Relaxed structures: Ca3Bi2Sb

Films of Ca3Bi2Sb with (10-10) faces were cut to different thicknesses. Each has the bulk's composition, and bare surfaces. Indices refer to the conventional cell of the ordered crystal (P63/mcm). On the hexagonal axes of the simpler crystal in which Sb and Bi aren't told apart, (10-10) is of the type {11-20}. The in-plane lattice was held at the bulk's, and all atoms relaxed.

Ca3Bi2Sb (P63/mcm), relaxed in PBEsol:
{"group": "P6_3/mcm", "cell": {"a": 8.275, "c": 6.682}, "sites": [["Bi", "4d", "1/3", "2/3", 0], ["Ca", "6g", 0, 0.3252, 0.25], ["Sb", "2b", 0, 0, 0]]}

The (10-10) surface of Ca3Bi2Sb (P63/mcm), 7.2 Å film, relaxed in r2SCAN:
12
Lattice="8.3693 0 0 0 6.7518 0 0 0 17.7775" pbc="T T F"
Bi 0 0 6.299
Bi 0 3.376 6.299
Ca 2.548 1.688 6.858
Ca 5.821 5.064 6.858
Sb 4.185 0 8.889
Ca 7.004 1.688 8.889
Sb 4.185 3.376 8.889
Ca 1.365 5.064 8.889
Ca 2.548 1.688 10.919
Ca 5.821 5.064 10.919
Bi 0 0 11.479
Bi 0 3.376 11.479

The (10-10) surface of Ca3Bi2Sb (P63/mcm), 7.2 Å film, relaxed in PBEsol:
12
Lattice="8.2753 0 0 0 6.6827 0 0 0 17.7775" pbc="T T F"
Bi 0 0 6.314
Bi 0 3.341 6.314
Ca 2.53 1.671 6.877
Ca 5.745 5.012 6.877
Sb 4.138 0 8.889
Ca 6.931 1.671 8.889
Sb 4.138 3.341 8.889
Ca 1.345 5.012 8.889
Ca 2.53 1.671 10.9
Ca 5.745 5.012 10.9
Bi 0 0 11.464
Bi 0 3.341 11.464

The (10-10) surface of Ca3Bi2Sb (P63/mcm), 14.3 Å film, relaxed in r2SCAN:
24
Lattice="8.3693 0 0 0 6.7518 0 0 0 24.9437" pbc="T T F"
Bi 0 0 6.081
Bi 0 3.376 6.081
Ca 2.498 1.688 6.715
Ca 5.871 5.064 6.715
Ca 7.074 1.688 8.654
Ca 1.295 5.064 8.654
Sb 4.185 0 8.787
Sb 4.185 3.376 8.787
Bi 0 0 11.219
Ca 2.816 1.688 11.232
Bi 0 3.376 11.219
Ca 5.553 5.064 11.232
Bi 4.185 0 13.725
Ca 7.001 1.688 13.712
Bi 4.185 3.376 13.725
Ca 1.368 5.064 13.712
Sb 0 0 16.157
Sb 0 3.376 16.157
Ca 2.889 1.688 16.29
Ca 5.48 5.064 16.29
Ca 6.683 1.688 18.229
Ca 1.686 5.064 18.229
Bi 4.185 0 18.863
Bi 4.185 3.376 18.863

The (10-10) surface of Ca3Bi2Sb (P63/mcm), 14.3 Å film, relaxed in PBEsol:
24
Lattice="8.2753 0 0 0 6.6827 0 0 0 24.9437" pbc="T T F"
Bi 0 0 6.141
Bi 0 3.341 6.141
Ca 2.488 1.671 6.804
Ca 5.788 5.012 6.804
Ca 6.969 1.671 8.694
Ca 1.306 5.012 8.694
Sb 4.138 0 8.852
Sb 4.138 3.341 8.852
Bi 0 0 11.217
Ca 2.789 1.671 11.248
Bi 0 3.341 11.217
Ca 5.486 5.012 11.248
Bi 4.138 0 13.726
Ca 6.927 1.671 13.696
Bi 4.138 3.341 13.726
Ca 1.349 5.012 13.696
Sb 0 0 16.091
Sb 0 3.341 16.091
Ca 2.831 1.671 16.249
Ca 5.444 5.012 16.249
Ca 6.625 1.671 18.14
Ca 1.65 5.012 18.14
Bi 4.138 0 18.803
Bi 4.138 3.341 18.803

The (10-10) surface of Ca3Bi2Sb (P63/mcm), 21.5 Å film, relaxed in r2SCAN:
36
Lattice="8.3693 0 0 0 6.7518 0 0 0 32.1099" pbc="T T F"
Bi 0 0 5.955
Bi 0 3.376 5.955
Ca 2.498 1.688 6.584
Ca 5.871 5.064 6.584
Ca 7.077 1.688 8.53
Ca 1.293 5.064 8.53
Sb 4.185 0 8.655
Sb 4.185 3.376 8.655
Bi 0 0 11.098
Ca 2.812 1.688 11.097
Bi 0 3.376 11.098
Ca 5.557 5.064 11.097
Bi 4.185 0 13.585
Ca 7.016 1.688 13.609
Bi 4.185 3.376 13.585
Ca 1.354 5.064 13.609
Sb 0 0 16.055
Ca 2.768 1.688 16.055
Sb 0 3.376 16.055
Ca 5.601 5.064 16.055
Bi 4.185 0 18.525
Ca 7.016 1.688 18.501
Bi 4.185 3.376 18.525
Ca 1.354 5.064 18.501
Bi 0 0 21.012
Ca 2.812 1.688 21.013
Bi 0 3.376 21.012
Ca 5.557 5.064 21.013
Sb 4.185 0 23.455
Sb 4.185 3.376 23.455
Ca 7.077 1.688 23.58
Ca 1.293 5.064 23.58
Ca 2.498 1.688 25.526
Ca 5.871 5.064 25.526
Bi 0 0 26.155
Bi 0 3.376 26.155

The (10-10) surface of Ca3Bi2Sb (P63/mcm), 21.5 Å film, relaxed in PBEsol:
36
Lattice="8.2753 0 0 0 6.6827 0 0 0 32.1099" pbc="T T F"
Bi 0 0 6.058
Bi 0 3.341 6.058
Ca 2.489 1.671 6.711
Ca 5.786 5.012 6.711
Ca 6.972 1.671 8.613
Ca 1.303 5.012 8.613
Sb 4.138 0 8.757
Sb 4.138 3.341 8.757
Bi 0 0 11.143
Ca 2.786 1.671 11.145
Bi 0 3.341 11.143
Ca 5.489 5.012 11.145
Bi 4.138 0 13.615
Ca 6.939 1.671 13.635
Bi 4.138 3.341 13.615
Ca 1.337 5.012 13.635
Sb 0 0 16.055
Ca 2.733 1.671 16.055
Sb 0 3.341 16.055
Ca 5.542 5.012 16.055
Bi 4.138 0 18.495
Ca 6.939 1.671 18.475
Bi 4.138 3.341 18.495
Ca 1.337 5.012 18.475
Bi 0 0 20.966
Ca 2.786 1.671 20.965
Bi 0 3.341 20.966
Ca 5.489 5.012 20.965
Sb 4.138 0 23.353
Sb 4.138 3.341 23.353
Ca 6.972 1.671 23.497
Ca 1.303 5.012 23.497
Ca 2.489 1.671 25.399
Ca 5.786 5.012 25.399
Bi 0 0 26.051
Bi 0 3.341 26.051
